Relaxed structures from a DFT study of an N vacancy near the interface of Si3N4 on the polar faces of GaN

They can include metastable forms and reference structures, such as a clean host or a free molecule. Learned potentials proposed many of the starting structures, and made any amorphous part.

A periodic cell (Ga150H42N291Si100, charge +2, net moment 1 μB), relaxed in HSE06:
583
Lattice="11.0371 11.4701 0 -11.9201 11.4701 0 -0.2932 -0.2245 23.9293" pbc="T T T"
H -4.235 10.3 0.024
H 7.25 10.289 0.032
N -1.759 12.702 0.446
N 9.72 12.701 0.446
N 0.031 6.63 0.537
N -0.413 18.1 0.544
N -2.295 4.405 0.682
N -2.736 15.876 0.689
N 0.763 3.567 0.833
N 2.168 8.858 0.839
N -0.94 9.637 0.789
N -7.174 11.088 0.777
N 4.306 11.088 0.776
N -4.925 13.437 0.825
N 6.553 13.435 0.822
N -8.08 14.184 0.839
N 3.399 14.185 0.837
N 0.321 15.037 0.836
N -5.787 16.452 0.767
N 5.69 16.451 0.76
N 1.723 20.328 0.842
N -1.383 21.105 0.8
N 3.057 5.777 0.893
N -3.173 7.358 0.927
N -6.214 8.079 0.9
N 5.269 8.079 0.911
N -10.235 11.902 0.868
N 1.245 11.904 0.864
N 2.613 17.247 0.891
N -3.614 18.827 0.942
N -4.061 10.402 1.011
N 7.419 10.4 1.019
Ga 8.299 13.971 1.249
Ga -1.344 7.84 1.346
Ga -2.248 10.972 1.316
Ga 9.231 10.974 1.321
Ga -3.179 13.969 1.251
Ga 0.403 1.683 1.358
Ga -0.527 4.876 1.41
Ga 4.754 6.262 1.419
Ga 1.779 7.031 1.364
Ga 0.84 10.183 1.391
Ga -5.391 11.739 1.448
Ga 6.088 11.74 1.448
Ga -0.039 13.152 1.359
Ga -6.23 14.644 1.409
Ga 5.25 14.645 1.406
Ga -0.967 16.345 1.416
Ga 4.313 17.732 1.414
Ga 1.339 18.5 1.368
Ga -1.784 19.309 1.357
Ga 0.399 21.652 1.397
Ga 2.581 4.082 1.464
Ga -3.633 5.562 1.452
Ga -7.561 9.338 1.493
Ga 3.916 9.339 1.495
Ga -8.543 12.371 1.452
Ga 2.936 12.373 1.451
Ga 2.141 15.551 1.465
Ga -4.074 17.03 1.462
Ga -4.479 8.614 1.56
Ga 7.001 8.614 1.574
N 0.353 1.743 3.34
N -0.512 4.834 3.334
N -1.374 7.847 3.311
N -2.26 10.939 3.299
N 9.219 10.938 3.308
N -0.088 13.214 3.341
N -3.122 13.976 3.276
N 8.356 13.976 3.272
N -0.953 16.304 3.344
N -1.816 19.316 3.33
N 2.568 4 3.41
N -3.604 5.55 3.376
N 4.816 6.317 3.396
N 1.689 7.091 3.354
N -7.57 9.364 3.415
N 3.909 9.365 3.418
N 0.813 10.123 3.367
N -5.388 11.665 3.404
N 6.091 11.665 3.407
N -8.445 12.418 3.407
N 3.035 12.418 3.406
N -6.268 14.732 3.375
N 5.211 14.733 3.37
N 2.127 15.47 3.411
N -4.045 17.02 3.393
N 4.374 17.788 3.388
N 1.247 18.561 3.361
N 0.371 21.592 3.374
N -4.476 8.613 3.465
N 7.004 8.612 3.485
Ga -4.908 13.464 3.95
Ga 6.571 13.469 3.95
Ga 0.799 3.512 3.993
Ga -2.268 4.27 3.976
Ga 3.019 5.806 3.973
Ga -0.055 6.602 4.011
Ga -3.128 7.334 4.012
Ga 2.118 8.862 4.019
Ga -0.951 9.646 3.972
Ga -4.023 10.426 4.004
Ga 7.455 10.432 4.008
Ga -10.239 11.924 3.979
Ga 1.24 11.922 3.978
Ga -1.829 12.705 3.99
Ga 9.649 12.711 3.989
Ga -8.022 14.203 4.024
Ga 3.46 14.204 4.024
Ga 0.362 14.978 3.996
Ga -2.707 15.734 3.979
Ga -5.822 16.497 4.019
Ga 5.662 16.501 4.016
Ga 2.584 17.276 3.974
Ga -0.491 18.07 4.019
Ga -3.569 18.803 4.022
Ga 1.682 20.332 4.021
Ga -1.39 21.119 3.978
Ga -6.249 8.084 4.055
Ga 5.223 8.084 4.058
Ga -7.135 11.157 4.054
Ga 4.342 11.159 4.055
N -2.265 4.275 5.931
N 3.018 5.804 5.946
N -0.952 9.646 5.935
N -4.913 13.456 5.931
N 6.565 13.457 5.93
N -2.705 15.743 5.945
N 2.58 17.275 5.948
N -1.387 1.223 5.959
N 0.806 3.511 5.953
N -0.069 6.582 5.961
N -3.136 7.343 5.956
N -6.252 8.095 5.992
N 5.223 8.095 6.004
N -9.349 8.874 5.975
N 2.127 8.874 5.971
N -4.025 10.413 5.959
N 7.453 10.415 5.972
N -7.136 11.158 6.001
N 4.342 11.159 6.003
N -10.235 11.927 5.961
N 1.246 11.928 5.959
N -1.828 12.692 5.959
N -8.021 14.212 5.979
N 3.46 14.212 5.979
N 0.366 14.982 5.958
N -5.809 16.5 5.973
N 5.674 16.502 5.96
N -0.509 18.053 5.98
N -3.58 18.812 5.991
N -1.394 21.116 5.952
Ga -4.042 17.006 6.543
Ga 0.379 1.734 6.616
Ga -2.717 2.497 6.579
Ga 2.571 4.022 6.591
Ga -0.502 4.789 6.585
Ga -3.595 5.554 6.558
Ga -6.692 6.299 6.592
Ga 4.772 6.296 6.592
Ga 1.706 7.084 6.586
Ga -1.378 7.877 6.595
Ga -4.474 8.623 6.571
Ga 6.99 8.635 6.556
Ga -7.581 9.37 6.608
Ga 3.884 9.376 6.607
Ga -10.664 10.154 6.614
Ga 0.804 10.152 6.612
Ga -2.264 10.907 6.605
Ga 9.216 10.919 6.606
Ga -5.36 11.675 6.592
Ga 6.113 11.687 6.594
Ga -8.475 12.433 6.614
Ga 3.001 12.437 6.616
Ga -0.061 13.199 6.616
Ga -3.159 13.953 6.58
Ga -6.252 14.703 6.583
Ga 5.231 14.716 6.584
Ga 2.137 15.493 6.592
Ga -0.937 16.254 6.59
Ga 1.28 18.555 6.59
Ga -1.807 19.35 6.587
N -2.722 2.498 8.536
N -0.489 4.79 8.54
N -3.6 5.566 8.498
N -6.691 6.288 8.544
N 4.781 6.287 8.549
N 1.713 7.088 8.533
N -1.372 7.905 8.548
N -4.483 8.627 8.518
N -3.164 13.968 8.543
N -6.256 14.703 8.543
N 5.224 14.707 8.54
N -4.048 17.028 8.527
N 1.273 18.559 8.541
N 0.387 1.727 8.595
N 2.574 4.018 8.555
N 6.989 8.628 8.553
N -7.587 9.356 8.552
N 3.888 9.357 8.553
N -10.666 10.144 8.594
N 0.813 10.149 8.588
N -2.266 10.908 8.57
N 9.212 10.912 8.576
N -5.372 11.664 8.56
N 6.106 11.663 8.566
N -8.475 12.433 8.574
N 3.004 12.436 8.577
N -0.053 13.199 8.595
N 2.135 15.489 8.556
N -0.932 16.263 8.555
N -1.824 19.373 8.598
Ga -3.601 18.817 8.958
Ga -2.275 4.305 9.122
Ga -0.061 6.601 9.133
Ga -3.146 7.354 9.116
Ga -6.241 8.08 9.135
Ga 5.205 8.077 9.129
Ga -2.707 15.754 9.122
Ga -5.82 16.476 9.141
Ga -0.483 18.062 9.132
Ga -1.393 1.24 9.191
Ga 0.828 3.516 9.234
Ga -5.349 5.018 9.151
Ga 2.996 5.797 9.193
Ga -9.339 8.862 9.218
Ga 2.121 8.858 9.213
Ga -4.036 10.394 9.184
Ga 7.447 10.418 9.18
Ga -7.158 11.139 9.171
Ga 4.314 11.143 9.172
Ga -1.831 12.69 9.185
Ga -4.931 13.442 9.183
Ga 6.551 13.457 9.179
Ga -8.032 14.217 9.206
Ga 3.457 14.22 9.21
Ga 0.4 14.977 9.235
Ga 2.58 17.266 9.191
Ga -0.936 9.676 9.278
Ga -10.213 11.916 9.27
Ga 1.264 11.91 9.276
Ga -1.373 21.175 9.279
N -2.28 4.341 11.047
N -3.134 7.376 11.032
N -1.419 1.244 11.134
N -5.333 4.979 11.105
N 2.996 5.802 11.143
N -0.064 6.633 11.054
N -6.229 8.042 11.074
N 5.238 8.035 11.074
N -7.198 11.091 11.11
N 4.285 11.084 11.113
N -1.852 12.711 11.129
N -2.725 15.825 11.056
N -5.808 16.445 11.1
N 2.572 17.264 11.141
N -0.495 18.105 11.061
N 0.825 3.529 11.234
N -9.33 8.832 11.182
N 2.138 8.829 11.173
N -4.048 10.393 11.157
N 7.45 10.385 11.161
N -4.927 13.434 11.158
N 6.555 13.431 11.15
N -8.033 14.229 11.164
N 3.456 14.223 11.168
N 0.386 15.002 11.234
N -0.925 9.741 11.316
N -10.2 11.906 11.252
N 1.278 11.894 11.261
N -1.361 21.25 11.322
Ga -2.704 2.575 11.695
Ga -0.522 4.869 11.652
Ga -3.604 5.624 11.714
Ga -6.667 6.247 11.706
Ga 4.766 6.24 11.716
Ga -1.391 7.894 11.732
Ga -4.476 8.582 11.704
Ga -7.531 9.279 11.747
Ga -5.442 11.617 11.719
Ga 6.023 11.654 11.719
Ga -3.143 14.003 11.699
Ga -0.947 16.329 11.662
Ga 0.352 1.72 11.845
Ga 1.659 7.051 11.817
Ga 6.874 8.691 11.753
Ga 3.899 9.29 11.754
Ga -0.084 13.177 11.845
Ga -6.278 14.646 11.787
Ga 5.225 14.69 11.775
Ga -4.121 16.912 11.782
Ga 1.285 18.515 11.824
Ga -1.57 19.458 11.827
Ga 2.593 4.051 11.926
Ga -2.349 10.992 11.863
Ga 9.128 11.036 11.91
Ga -8.426 12.433 11.858
Ga 3.046 12.433 11.859
Ga 2.171 15.515 11.925
Ga -10.483 10.145 12.028
Ga 0.92 10.103 12.01
H 0.214 1.498 13.386
H -8.201 12.573 13.439
H 3.324 12.577 13.442
H -0.233 12.995 13.387
N -2.531 2.954 13.544
N -2.965 14.418 13.544
N -0.682 5.196 13.585
N -3.395 5.773 13.629
N -6.464 6.093 13.601
N 5.038 6.062 13.597
N -1.485 7.812 13.627
N 6.991 8.226 13.556
N -4.496 8.275 13.593
N -5.812 11.477 13.552
N 5.681 11.475 13.55
N -1.1 16.66 13.59
N -3.796 17.24 13.606
N -1.912 19.272 13.636
N 1.395 7.125 13.737
N -7.417 8.676 13.739
N 4.063 8.656 13.733
N 0.96 18.609 13.736
N 2.947 4.273 13.799
N 2.506 15.748 13.799
N -2.889 11.465 13.936
N 8.595 11.467 13.938
N -6.346 14.584 13.87
N 5.135 14.595 13.867
H -0.018 4.531 14.009
N -9.91 9.817 13.96
N 1.575 9.81 13.955
H -0.436 15.989 14.017
Si -2.323 4.574 14.078
H -7.204 9.608 14.123
H 4.273 9.582 14.133
H -5.377 14.831 14.095
H 6.104 14.85 14.089
Si -2.726 16.025 14.084
Si -3.079 7.413 14.152
Si -5.98 7.6 14.196
Si 5.479 7.571 14.198
Si -3.508 18.88 14.15
Si -0.225 6.831 14.266
Si -0.632 18.277 14.292
Si -7.374 16.089 14.368
Si 4.111 16.112 14.361
H 0.457 2.65 14.466
Si 2.375 8.328 14.484
H -2.15 10.969 14.485
H 9.335 10.986 14.504
H 0.023 14.112 14.474
Si 1.954 19.814 14.488
Si -4.514 11.17 14.622
Si 6.97 11.199 14.634
Si -6.305 12.793 14.598
Si 5.16 12.805 14.584
Si -3.071 13.176 14.715
Si 8.403 13.204 14.718
N 0.556 3.398 15.154
N 0.117 14.868 15.154
Si 2.175 3.908 15.276
Si -10.578 10.599 15.261
Si 0.904 10.592 15.253
N -4.65 12.842 15.281
N 6.824 12.851 15.284
Si 1.742 15.375 15.275
N -10.392 12.274 15.51
N 1.086 12.269 15.504
N -2.273 4.317 15.742
N -0.798 10.641 15.673
N -2.704 15.796 15.744
N -1.244 22.117 15.674
N -8.547 14.212 15.843
N 2.932 14.205 15.841
N -3.45 19.319 15.842
N -1.369 1.836 15.905
N -5.785 7.645 15.904
N 5.703 7.644 15.893
N -3.011 7.851 15.856
N -4.888 10.171 15.927
N 6.597 10.166 15.913
N -7.256 11.934 15.905
N 4.222 11.929 15.897
N -1.808 13.303 15.902
N -0.392 6.78 16.012
N -0.833 18.246 16.018
N -7.214 16.297 16.09
N 4.258 16.297 16.088
Si -0.86 3.461 16.174
N -8.672 8.039 16.168
N 2.813 8.034 16.163
Si -1.295 14.921 16.18
Si -0.093 0.804 16.286
Si -0.533 12.265 16.283
Si 2.584 12.644 16.279
Si -8.893 12.65 16.282
H -2.446 5.096 16.362
N 1.95 5.253 16.402
Si -4.44 8.583 16.441
Si 7.042 8.586 16.443
H -2.863 16.576 16.367
N 1.507 16.722 16.401
Si -1.674 7.576 16.899
Si -7.099 7.925 16.903
Si 4.381 7.921 16.898
N -10.192 10.017 16.891
N 1.294 10.018 16.888
Si -6.202 10.862 16.925
Si 5.276 10.862 16.917
Si -2.114 19.048 16.906
Si -7.385 14.806 16.99
Si 4.092 14.806 16.984
H -5.5 13.521 17.075
H 5.976 13.52 17.068
Si 3.443 5.389 17.207
Si 0.492 5.748 17.156
Si 3.003 16.86 17.206
Si 0.055 17.209 17.168
Si -0.359 10.189 17.296
Si -0.805 21.665 17.298
N -7.234 9.575 17.519
N 4.252 9.569 17.512
N -0.407 4.211 17.612
Si -8.966 9.161 17.602
Si 2.516 9.157 17.599
N -0.85 15.679 17.616
N -6.232 13.82 17.721
N 5.243 13.816 17.715
H -4.665 6.047 17.843
H -5.106 17.512 17.843
N -1.174 8.908 17.934
N -9.328 12.827 17.923
N 2.148 12.824 17.921
N -1.623 20.381 17.931
N -0.141 0.31 18.001
N -0.581 11.777 17.999
N -2.076 6.425 18.09
N 4.072 6.694 18.096
N 7.089 8.763 18.149
N -2.521 17.893 18.087
N 3.619 18.167 18.1
N 3.499 4 18.203
N -4.396 8.766 18.152
N -5.076 11.587 18.175
N 6.401 11.583 18.167
N 3.055 15.468 18.199
H -9.866 12.083 18.34
H 1.608 12.081 18.337
N 0.605 6.746 18.584
N 0.16 18.216 18.586
H -3.19 13.61 18.713
H 8.291 13.614 18.705
Si -3.546 5.988 18.799
Si -3.99 17.454 18.803
Si -4.11 10.358 18.879
Si 7.37 10.36 18.878
Si -9.24 14.195 18.944
Si 2.238 14.192 18.941
N -1.821 2.207 19.116
Si -1.413 3.888 19.052
N -2.261 13.673 19.115
Si -1.855 15.353 19.06
Si -6.022 12.744 19.159
Si 5.455 12.744 19.152
N -3.118 4.423 19.34
N -9.369 8.843 19.331
N 2.116 8.843 19.328
N -3.559 15.892 19.345
Si -1.11 0.683 19.421
Si -0.908 6.511 19.376
Si -1.549 12.148 19.42
Si -1.352 17.978 19.378
N -2.498 10.669 19.493
N 8.98 10.671 19.491
Si -1.369 9.293 19.635
Si -1.812 20.765 19.638
Si -4.974 8.12 19.719
Si 6.505 8.12 19.72
Si 4.281 6.272 19.824
Si 3.838 17.743 19.825
Si 1.606 7.262 19.935
N 4.54 11.392 19.95
Si 1.163 18.733 19.939
N 1.311 3.027 19.971
N -6.94 11.394 19.953
N 0.87 14.498 19.971
N -0.541 4.975 20.074
N 3.393 13.749 20.107
N -8.088 13.751 20.112
N -0.983 16.444 20.076
N -3.978 6.855 20.248
N -6.49 16.368 20.178
N 4.987 16.367 20.174
N -4.42 18.325 20.248
N 2.569 5.859 20.264
N -1.582 7.771 20.316
N -6.582 7.921 20.267
N 4.898 7.921 20.264
N -4.836 9.749 20.317
N 6.645 9.748 20.314
N 2.124 17.328 20.267
N -2.026 19.24 20.314
Si -4.364 4.042 20.437
N -5.515 13.945 20.367
N 5.964 13.945 20.361
Si -4.806 15.512 20.444
N -9.778 11.787 20.5
N 1.702 11.787 20.501
Si 1.131 4.655 20.613
N -0.022 9.887 20.578
Si -9.757 10.061 20.574
Si 1.722 10.06 20.571
Si 0.692 16.125 20.616
N -0.466 21.357 20.581
Si -6.693 9.734 20.801
Si 4.785 9.735 20.8
Si -8.143 12.193 20.801
Si 3.336 12.192 20.799
Si -7.018 14.828 20.76
Si 4.461 14.827 20.755
N -0.484 0.931 21.137
Si 1.135 1.597 21.054
H -0.38 10.697 21.098
N -0.925 12.401 21.137
Si 0.694 13.067 21.055
H -0.823 22.172 21.095
Si -2.785 7.368 21.469
N 0.698 7.358 21.543
H 0.152 8.217 21.493
Si -3.227 18.838 21.472
N 0.253 18.829 21.546
H -0.292 19.688 21.496
N -8.336 9.885 21.666
N 3.144 9.885 21.664
Si -4.213 10.087 21.915
Si 7.265 10.088 21.915
N -4.114 4.298 22.174
N -3.546 11.744 22.151
N 7.933 11.743 22.151
N -4.555 15.77 22.179
N 0.778 4.826 22.321
N -3.277 8.736 22.323
N 8.2 8.736 22.324
N 0.334 16.297 22.324
N -1.931 6.021 22.358
N -5.946 10.143 22.4
N 5.533 10.142 22.398
N -7.401 15.097 22.416
N 4.077 15.096 22.411
N -2.374 17.493 22.363
Si -1.669 1.253 22.505
N 1.678 2.297 22.539
N -1.355 3.027 22.525
H -4.351 12.291 22.471
H 7.127 12.291 22.469
N -7.845 12.404 22.475
N 3.635 12.403 22.474
Si -2.111 12.723 22.504
N 1.236 13.768 22.539
N -1.798 14.499 22.526
H -5.991 6.113 22.561
H 5.487 6.114 22.567
Si -0.166 6.23 22.639
Si -0.609 17.701 22.644
Si -2.508 4.392 22.836
Si -2.949 15.863 22.841
Si -6.134 16.187 22.943
Si 5.345 16.187 22.937
Si 0.381 3.349 23.04
Si -7.423 10.824 22.955
Si 4.056 10.824 22.954
Si -8.492 13.87 23.046
Si 2.988 13.871 23.044
Si -0.061 14.819 23.043
H 1.931 8.636 23.748
H -1.303 9.396 23.699
H -1.746 20.862 23.711
H -3.518 7.294 23.847
H -6.466 7.909 23.812
H 5.021 7.909 23.822
H 1.484 20.106 23.752
H -3.958 18.762 23.862
